Relaxed structures: InP/Al0.625Ga0.375As on In0.79Ga0.21P(001)

Each layer is strained to the substrate's lattice, and an alloy is one quasirandom cell.

Bulk InP, strained in its (001) plane (InP), relaxed in r2SCAN+rVV10:
{"group": "I-4m2", "cell": {"a": 4.095, "c": 5.991}, "sites": [["In", "2a", 0, 0, 0], ["P", "2d", 0, 0.5, 0.75]]}

Bulk Al0.625Ga0.375As, strained in its (001) plane (Al0.625Ga0.375As), relaxed in r2SCAN+rVV10:
{"group": "Pm", "cell": {"a": 8.19, "b": 8.19, "c": 11.067, "beta": 90.0}, "sites": [["Al", "1a", 0.9996, 0, 0.0623], ["Al", "1b", 0.0004, 0.5, 0.5625], ["Al", "1b", 0.5004, 0.5, 0.0627], ["Al", "1b", 0.9997, 0.5, 0.0625], ["Al", "2c", 0.25, 0.25, 0.8122], ["Al", "2c", 0.25, 0.2499, 0.3126], ["Al", "2c", 0.75, 0.2499, 0.3125], ["As", "1a", 0.2499, 0, 0.1876], ["As", "1a", 0.25, 0, 0.688], ["As", "1a", 0.7499, 0, 0.6875], ["As", "1a", 0.7501, 0, 0.1879], ["As", "1b", 0.25, 0.5, 0.1875], ["As", "1b", 0.25, 0.5, 0.6878], ["As", "1b", 0.7501, 0.5, 0.6873], ["As", "1b", 0.7501, 0.5, 0.1878], ["As", "2c", 0.0002, 0.25, 0.9376], ["As", "2c", 0.4998, 0.2501, 0.9375], ["As", "2c", 0.5001, 0.25, 0.437], ["As", "2c", 0.9999, 0.25, 0.4372], ["Ga", "1a", 0.0002, 0, 0.5626], ["Ga", "1a", 0.4998, 0, 0.5625], ["Ga", "1a", 0.5003, 0, 0.0624], ["Ga", "1b", 0.4999, 0.5, 0.5626], ["Ga", "2c", 0.7498, 0.25, 0.8125]]}

A superlattice of the two layers (17 Al, 24 As, 7 Ga, 24 In and 24 P atoms), relaxed in r2SCAN:
96
Lattice="8.1897 0 0 0 8.1897 0 0 0 34.5747" pbc="T T T"
In 0 0 0.746
In 4.094 0 0.747
In 0 4.095 0.747
In 4.095 4.095 0.747
P 2.047 0 2.244
P 6.142 0 2.244
P 2.047 4.095 2.245
P 6.142 4.095 2.245
In 2.047 2.047 3.745
In 6.142 2.047 3.745
In 2.047 6.142 3.745
In 6.142 6.142 3.745
P 0 2.047 5.243
P 4.095 2.047 5.243
P 0 6.142 5.243
P 4.095 6.142 5.242
In 0 0 6.741
In 4.095 0 6.741
In 0 4.095 6.741
In 4.095 4.095 6.741
P 2.047 0 8.24
P 6.142 0 8.24
P 2.047 4.095 8.24
P 6.142 4.095 8.24
In 2.047 2.047 9.739
In 6.142 2.047 9.739
In 2.047 6.142 9.739
In 6.142 6.142 9.739
P 0 2.047 11.237
P 4.095 2.048 11.238
P 0 6.142 11.237
P 4.095 6.142 11.238
In 0 0 12.736
In 4.095 0 12.736
In 0 4.095 12.736
In 4.095 4.095 12.736
P 2.048 0 14.235
P 6.142 0 14.235
P 2.047 4.095 14.235
P 6.142 4.095 14.234
In 2.047 2.048 15.733
In 6.142 2.048 15.733
In 2.047 6.142 15.733
In 6.142 6.141 15.733
P 0 2.047 17.249
P 4.095 2.046 17.246
P 0 6.143 17.249
P 4.095 6.144 17.246
Al 0 0 18.511
Al 4.095 0 18.514
Al 0 4.095 18.508
Ga 4.095 4.095 18.515
As 2.047 0 19.894
As 6.143 0 19.893
As 2.044 4.095 19.897
As 6.145 4.095 19.896
Al 2.047 2.047 21.274
Al 6.142 2.047 21.274
Al 2.047 6.142 21.274
Al 6.142 6.142 21.274
As -0.001 2.046 22.654
As 4.096 2.047 22.651
As -0.001 6.144 22.654
As 4.096 6.142 22.651
Al 0.004 0 24.041
Ga 4.095 0 24.041
Ga 0.001 4.095 24.04
Ga 4.094 4.095 24.04
As 2.048 0 25.429
As 6.144 0 25.422
As 2.048 4.095 25.431
As 6.142 4.095 25.424
Al 2.048 2.048 26.806
Ga 6.141 2.048 26.808
Al 2.048 6.142 26.806
Ga 6.141 6.142 26.808
As 0.002 2.047 28.194
As 4.093 2.046 28.192
As 0.002 6.143 28.194
As 4.093 6.144 28.192
Al 4.099 0 29.58
Al 8.187 0 29.576
Ga 4.098 4.095 29.575
Al 8.186 4.095 29.573
As 2.047 0 30.958
As 6.144 0 30.963
As 2.045 4.095 30.962
As 6.144 4.095 30.965
Al 2.049 2.047 32.345
Al 6.141 2.047 32.347
Al 2.049 6.143 32.345
Al 6.141 6.143 32.347
As 0 2.049 33.705
As 4.094 2.047 33.707
As 0 6.141 33.705
As 4.094 6.142 33.707
